Relaxed crystal structures

BC2P (Pna21), relaxed in r2SCAN:
{"group": "Pna2_1", "cell": {"a": 4.895, "b": 5.636, "c": 4.679}, "sites": [["B", "4a", 0.0815, 0.625, 0], ["P", "4a", 0.0875, 0.1247, -0.0009], ["C", "4a", 0.0907, 0.1348, 0.3842], ["C", "4a", 0.0738, 0.615, 0.3637]]}

Be2PH (R-3m), relaxed in r2SCAN:
{"group": "R-3m", "cell": {"a": 3.496, "c": 13.691}, "sites": [["H", "3a", 0, 0, 0], ["P", "3b", 0, 0, 0.5], ["Be", "6c", 0, 0, 0.1032]]}
